Relaxed structures: Pm-3m Cu3Au(100) on P4/nmm LaSF(101)

5 cells of Cu3Au(100) on 2 of LaSF(101), with [02-1] along [10-1]; the film is strained by −3.0% and −3.7% in the plane and +4.0% along its normal. The learned potential PET-MAD placed the film on the substrate, for up to three pairs of terminations. DFT then relaxed up to 6 Å on each side of the interface, with the rest of the substrate held and the rest of the film rigid, and the same atoms of each slab alone.

The interface (20 Au, 60 Cu, 24 F, 24 La and 24 S atoms), relaxed in r2SCAN+rVV10:
152
Lattice="0 8.023 0 -8.0772 0 0 0 0 50.4" pbc="T T F"
S -6.052 1.739 7.539
S -2.013 1.739 7.539
F -6.063 5.128 7.998
F -2.025 5.128 7.998
La -8.074 3.432 8.669
La -4.035 3.432 8.669
La -6.06 7.359 9.015
La -2.021 7.359 9.015
F -4.043 6.023 9.581
F -0.004 6.023 9.581
S -4.039 0.999 10.32
S -0.001 0.999 10.32
S -6.057 3.841 10.926
S -2.018 3.841 10.926
F -6.057 6.922 11.493
F -2.019 6.922 11.493
La -4.039 5.497 12.271
La 0 5.497 12.271
La -6.058 1.307 12.446
La -2.019 1.307 12.446
F -4.039 7.914 13.242
F 0 7.914 13.242
S -4.039 2.993 13.772
S 0 2.993 13.772
S -6.058 5.829 14.457
S -2.019 5.829 14.457
F -6.058 0.908 14.987
F -2.019 0.908 14.987
La -4.039 7.556 15.788
La 0 7.556 15.788
La -6.058 3.299 15.931
La -2.019 3.299 15.931
F -4.039 1.924 16.732
F 0 1.924 16.732
S -4.039 5.026 17.262
S 0 5.026 17.262
S -6.058 7.862 17.947
S -2.019 7.862 17.947
F -6.058 2.941 18.477
F -2.019 2.941 18.477
La -4.039 1.566 19.278
La 0 1.566 19.278
La -6.058 5.332 19.421
La -2.019 5.332 19.421
F -4.039 3.957 20.222
F 0 3.957 20.222
S -4.039 7.059 20.752
S 0 7.059 20.752
S -6.058 1.872 21.437
S -2.019 1.872 21.437
F -6.058 4.974 21.966
F -2.019 4.974 21.966
La -8.075 3.587 22.761
La -4.035 3.604 22.762
La -6.044 7.36 22.9
La -2.023 7.357 22.897
F -8.068 5.969 23.709
F -4.035 5.985 23.739
S -8.062 1.048 24.182
S -4.032 1.074 24.168
S -6.038 3.889 24.974
S -2.023 3.89 24.95
F -6.051 6.901 25.521
F -2.005 6.894 25.523
La -8.065 5.652 26.231
La -4.027 5.552 26.314
La -6.037 1.316 26.381
La -1.995 1.294 26.36
F -4.037 7.884 26.846
F -8.047 7.987 26.975
S -3.942 2.825 27.727
S -0.061 3.204 27.651
Cu -1.878 3.096 29.222
Cu -6.831 4.686 29.213
Cu -4.406 4.279 29.345
Cu -0.127 7.781 29.35
Cu -4.916 1.405 29.381
Cu -7.344 2.111 29.408
Cu -1.074 5.534 29.351
Cu -3.304 6.407 29.372
Cu -5.735 6.895 29.362
Cu -2.487 0.633 29.471
Cu -6.59 0.629 31.212
Au -0.944 1.467 31.307
Cu -3.373 2.27 31.321
Au -5.809 3.082 31.283
Cu -0.172 3.852 31.282
Au -2.585 4.648 31.284
Au -7.43 6.234 31.305
Au -4.181 7.883 31.347
Cu -5.001 5.48 31.383
Cu -1.752 7.071 31.355
Cu -2.566 0.652 33.283
Cu -5.007 1.461 33.264
Cu -7.411 2.239 33.261
Cu -1.761 3.059 33.271
Cu -4.194 3.855 33.273
Cu -6.623 4.655 33.272
Cu -0.97 5.462 33.27
Cu -3.379 6.259 33.264
Cu -5.822 7.079 33.26
Cu -0.134 7.878 33.251
Cu -6.618 0.648 35.23
Au -0.964 1.45 35.23
Cu -3.387 2.253 35.23
Au -5.811 3.055 35.23
Cu -0.156 3.857 35.23
Au -2.58 4.66 35.23
Cu -5.003 5.462 35.23
Au -7.426 6.264 35.23
Cu -1.772 7.067 35.23
Au -4.195 7.869 35.23
Cu -2.58 0.648 37.168
Cu -5.003 1.45 37.168
Cu -7.426 2.253 37.168
Cu -1.772 3.055 37.168
Cu -4.195 3.857 37.168
Cu -6.618 4.66 37.168
Cu -0.964 5.462 37.168
Cu -3.387 6.264 37.168
Cu -5.811 7.067 37.168
Cu -0.156 7.869 37.168
Cu -6.616 0.647 39.094
Au -0.964 1.449 39.084
Cu -3.385 2.252 39.094
Au -5.81 3.054 39.084
Cu -0.154 3.856 39.094
Au -2.579 4.658 39.084
Cu -5.001 5.461 39.094
Au -7.425 6.263 39.084
Cu -1.77 7.065 39.094
Au -4.194 7.868 39.084
Cu -2.582 0.644 41.017
Cu -5.005 1.446 41.018
Cu -7.428 2.249 41.017
Cu -1.774 3.051 41.018
Cu -4.198 3.854 41.017
Cu -6.62 4.655 41.018
Cu -0.967 5.458 41.017
Cu -3.39 6.26 41.018
Cu -5.813 7.063 41.017
Cu -0.159 7.864 41.018
Cu -6.617 0.642 42.823
Cu -3.386 2.247 42.823
Cu -0.156 3.852 42.823
Cu -5.002 5.456 42.823
Cu -1.771 7.061 42.823
Au -0.963 1.445 42.976
Au -5.81 3.05 42.976
Au -2.579 4.654 42.976
Au -7.425 6.259 42.976
Au -4.194 7.863 42.976

The strained slab of Pm-3m Cu3Au(100) alone (20 Au and 60 Cu atoms), relaxed in r2SCAN+rVV10:
80
Lattice="0 8.023 0 -8.0772 0 0 0 0 26.88" pbc="T T F"
Cu -2.555 0.639 6.626
Cu -4.979 1.442 6.623
Cu -7.402 2.244 6.626
Cu -1.748 3.046 6.623
Cu -4.171 3.848 6.626
Cu -6.594 4.651 6.623
Cu -0.94 5.453 6.626
Cu -3.363 6.256 6.623
Cu -5.786 7.058 6.626
Cu -0.132 7.86 6.623
Cu -6.594 0.64 8.507
Au -0.94 1.442 8.531
Cu -3.364 2.244 8.507
Au -5.787 3.047 8.531
Cu -0.133 3.849 8.507
Au -2.556 4.651 8.531
Cu -4.979 5.454 8.507
Au -7.402 6.256 8.531
Cu -1.748 7.058 8.507
Au -4.171 7.861 8.531
Cu -2.556 0.641 10.486
Cu -4.979 1.443 10.486
Cu -7.402 2.245 10.486
Cu -1.748 3.047 10.486
Cu -4.172 3.85 10.486
Cu -6.595 4.652 10.486
Cu -0.941 5.455 10.486
Cu -3.364 6.256 10.486
Cu -5.787 7.059 10.486
Cu -0.133 7.861 10.486
Cu -6.594 0.641 12.448
Au -0.94 1.444 12.448
Cu -3.363 2.246 12.448
Au -5.787 3.048 12.448
Cu -0.132 3.85 12.448
Au -2.556 4.653 12.448
Cu -4.979 5.455 12.448
Au -7.402 6.257 12.448
Cu -1.748 7.06 12.448
Au -4.171 7.862 12.448
Cu -2.556 0.641 14.387
Cu -4.979 1.444 14.387
Cu -7.402 2.246 14.387
Cu -1.748 3.048 14.387
Cu -4.171 3.85 14.387
Cu -6.594 4.653 14.387
Cu -0.94 5.455 14.387
Cu -3.363 6.257 14.387
Cu -5.787 7.06 14.387
Cu -0.132 7.862 14.387
Cu -6.592 0.64 16.312
Au -0.94 1.442 16.303
Cu -3.361 2.244 16.312
Au -5.786 3.047 16.303
Cu -0.131 3.849 16.312
Au -2.555 4.651 16.303
Cu -4.977 5.454 16.312
Au -7.401 6.256 16.303
Cu -1.746 7.058 16.312
Au -4.17 7.861 16.303
Cu -2.558 0.637 18.235
Cu -4.981 1.439 18.236
Cu -7.404 2.242 18.235
Cu -1.75 3.044 18.236
Cu -4.174 3.847 18.235
Cu -6.596 4.648 18.236
Cu -0.943 5.451 18.235
Cu -3.365 6.253 18.236
Cu -5.789 7.056 18.235
Cu -0.135 7.857 18.236
Cu -6.593 0.635 20.042
Cu -3.362 2.24 20.042
Cu -0.132 3.845 20.042
Cu -4.978 5.449 20.042
Cu -1.747 7.054 20.042
Au -0.939 1.438 20.194
Au -5.786 3.043 20.194
Au -2.555 4.647 20.194
Au -7.401 6.252 20.194
Au -4.17 7.856 20.194

The interface (20 Au, 60 Cu, 24 F, 24 La and 24 S atoms), relaxed in r2SCAN+rVV10:
152
Lattice="0 8.023 0 -8.0772 0 0 0 0 50.4" pbc="T T F"
S -6.052 1.739 7.425
S -2.013 1.739 7.425
F -6.063 5.128 7.884
F -2.025 5.128 7.884
La -8.074 3.432 8.555
La -4.035 3.432 8.555
La -6.06 7.359 8.901
La -2.021 7.359 8.901
F -4.043 6.023 9.466
F -0.004 6.023 9.466
S -4.039 0.999 10.206
S -0.001 0.999 10.206
S -6.057 3.841 10.812
S -2.018 3.841 10.812
F -6.057 6.922 11.379
F -2.019 6.922 11.379
La -4.039 5.497 12.157
La 0 5.497 12.157
La -6.058 1.307 12.332
La -2.019 1.307 12.332
F -4.039 7.914 13.128
F 0 7.914 13.128
S -4.039 2.993 13.658
S 0 2.993 13.658
S -6.058 5.829 14.343
S -2.019 5.829 14.343
F -6.058 0.908 14.873
F -2.019 0.908 14.873
La -4.039 7.556 15.674
La 0 7.556 15.674
La -6.058 3.299 15.817
La -2.019 3.299 15.817
F -4.039 1.924 16.618
F 0 1.924 16.618
S -4.039 5.026 17.148
S 0 5.026 17.148
S -6.058 7.862 17.833
S -2.019 7.862 17.833
F -6.058 2.941 18.363
F -2.019 2.941 18.363
La -4.039 1.566 19.164
La 0 1.566 19.164
La -6.058 5.332 19.307
La -2.019 5.332 19.307
F -4.039 3.957 20.108
F 0 3.957 20.108
S -4.039 7.059 20.638
S 0 7.059 20.638
S -6.058 1.872 21.322
S -2.019 1.872 21.322
F -6.058 4.974 21.852
F -2.019 4.974 21.852
La -8.075 3.591 22.651
La -4.037 3.595 22.655
La -6.055 7.37 22.796
La -2.015 7.37 22.796
F -8.071 5.989 23.628
F -4.034 5.993 23.618
S -4.033 1.051 24.098
S 0 1.055 24.091
S -6.05 3.907 24.827
S -2.018 3.907 24.82
F -6.04 6.892 25.479
F -2.008 6.896 25.478
La -8.071 5.586 26.141
La -4.027 5.636 26.152
La -6.048 1.322 26.326
La -2.018 1.335 26.323
F -8.047 7.897 26.838
F -4.003 7.963 26.907
S -0.005 3.032 27.435
S -4.062 3.115 27.445
Cu -0.18 1.991 29.524
Au -2.611 2.768 29.52
Cu -5.102 3.595 29.493
Au -7.525 4.523 29.451
Au -4.305 6.021 29.479
Au -1.065 7.595 29.499
Au -5.853 1.154 29.594
Cu -6.695 6.848 29.63
Cu -3.454 0.362 29.676
Cu -1.901 5.227 29.658
Cu -6.698 2.822 31.444
Cu -5.888 5.153 31.432
Cu -7.539 0.421 31.475
Cu -1.838 1.212 31.453
Cu -4.274 2.014 31.5
Cu -1.044 3.589 31.454
Cu -3.48 4.388 31.467
Cu -0.219 6.003 31.47
Cu -2.671 6.801 31.495
Cu -5.082 7.59 31.519
Cu -3.47 0.384 33.419
Cu -0.239 1.992 33.418
Cu -5.093 3.59 33.431
Au -7.519 4.396 33.441
Cu -1.861 5.199 33.409
Au -4.293 5.987 33.441
Cu -6.708 6.801 33.389
Au -1.051 7.607 33.433
Au -5.902 1.19 33.45
Au -2.66 2.79 33.459
Cu -7.517 0.381 35.404
Cu -1.863 1.183 35.404
Cu -4.286 1.986 35.404
Cu -6.709 2.788 35.404
Cu -1.055 3.59 35.404
Cu -3.478 4.393 35.404
Cu -5.901 5.195 35.404
Cu -0.247 5.997 35.404
Cu -2.671 6.8 35.404
Cu -5.094 7.602 35.404
Cu -3.478 0.381 37.343
Au -5.901 1.183 37.343
Cu -0.247 1.986 37.343
Au -2.671 2.788 37.343
Cu -5.094 3.59 37.343
Au -7.517 4.393 37.343
Cu -1.863 5.195 37.343
Au -4.286 5.997 37.343
Cu -6.709 6.8 37.343
Au -1.055 7.602 37.343
Cu -7.519 0.383 39.27
Cu -1.865 1.182 39.269
Cu -4.288 1.987 39.27
Cu -6.711 2.787 39.269
Cu -1.057 3.592 39.27
Cu -3.48 4.391 39.269
Cu -5.903 5.196 39.27
Cu -0.249 5.996 39.269
Cu -2.672 6.801 39.27
Cu -5.095 7.601 39.269
Cu -3.478 0.379 41.213
Au -5.9 1.181 41.2
Cu -0.247 1.983 41.213
Au -2.669 2.785 41.2
Cu -5.093 3.588 41.213
Au -7.515 4.39 41.2
Cu -1.863 5.192 41.213
Au -4.284 5.995 41.2
Cu -6.709 6.797 41.213
Au -1.053 7.599 41.2
Cu -7.515 0.377 43.102
Cu -1.862 1.179 43.105
Cu -4.284 1.981 43.102
Cu -6.708 2.783 43.105
Cu -1.053 3.586 43.102
Cu -3.477 4.388 43.105
Cu -5.9 5.19 43.102
Cu -0.246 5.992 43.105
Cu -2.669 6.795 43.102
Cu -5.093 7.597 43.105

The strained slab of Pm-3m Cu3Au(100) alone (20 Au and 60 Cu atoms), relaxed in r2SCAN+rVV10:
80
Lattice="0 8.023 0 -8.0772 0 0 0 0 26.88" pbc="T T F"
Au -5.875 1.175 6.63
Au -2.645 2.78 6.63
Au -7.491 4.385 6.63
Au -4.26 5.989 6.63
Au -1.029 7.594 6.63
Cu -3.452 0.373 6.751
Cu -0.222 1.978 6.751
Cu -5.068 3.582 6.751
Cu -1.837 5.187 6.751
Cu -6.683 6.792 6.751
Cu -7.491 0.373 8.571
Cu -1.837 1.176 8.571
Cu -4.26 1.978 8.571
Cu -6.683 2.78 8.57
Cu -1.029 3.583 8.571
Cu -3.452 4.385 8.57
Cu -5.875 5.187 8.571
Cu -0.222 5.989 8.571
Cu -2.644 6.792 8.571
Cu -5.068 7.594 8.57
Cu -3.452 0.374 10.51
Au -5.875 1.176 10.539
Cu -0.221 1.979 10.51
Au -2.644 2.781 10.539
Cu -5.068 3.583 10.51
Au -7.491 4.386 10.539
Cu -1.837 5.188 10.51
Au -4.26 5.99 10.539
Cu -6.683 6.793 10.51
Au -1.029 7.595 10.539
Cu -7.491 0.375 12.496
Cu -1.837 1.177 12.496
Cu -4.26 1.979 12.496
Cu -6.683 2.782 12.496
Cu -1.029 3.584 12.496
Cu -3.452 4.386 12.496
Cu -5.875 5.189 12.496
Cu -0.221 5.991 12.496
Cu -2.644 6.793 12.496
Cu -5.068 7.595 12.496
Cu -3.452 0.375 14.434
Au -5.875 1.177 14.434
Cu -0.221 1.979 14.434
Au -2.644 2.782 14.434
Cu -5.068 3.584 14.434
Au -7.491 4.386 14.434
Cu -1.837 5.189 14.434
Au -4.26 5.991 14.434
Cu -6.683 6.793 14.434
Au -1.029 7.595 14.434
Cu -7.492 0.376 16.361
Cu -1.839 1.176 16.361
Cu -4.261 1.981 16.361
Cu -6.685 2.78 16.361
Cu -1.031 3.585 16.361
Cu -3.454 4.385 16.361
Cu -5.877 5.19 16.361
Cu -0.223 5.989 16.361
Cu -2.646 6.794 16.361
Cu -5.069 7.594 16.361
Cu -3.452 0.372 18.305
Au -5.874 1.175 18.292
Cu -0.221 1.977 18.305
Au -2.643 2.779 18.292
Cu -5.067 3.581 18.305
Au -7.489 4.384 18.292
Cu -1.837 5.186 18.305
Au -4.258 5.988 18.292
Cu -6.683 6.791 18.305
Au -1.027 7.593 18.292
Cu -7.489 0.37 20.193
Cu -1.836 1.172 20.197
Cu -4.258 1.975 20.193
Cu -6.682 2.777 20.197
Cu -1.027 3.579 20.193
Cu -3.451 4.381 20.197
Cu -5.874 5.184 20.193
Cu -0.22 5.986 20.197
Cu -2.643 6.789 20.193
Cu -5.066 7.59 20.197
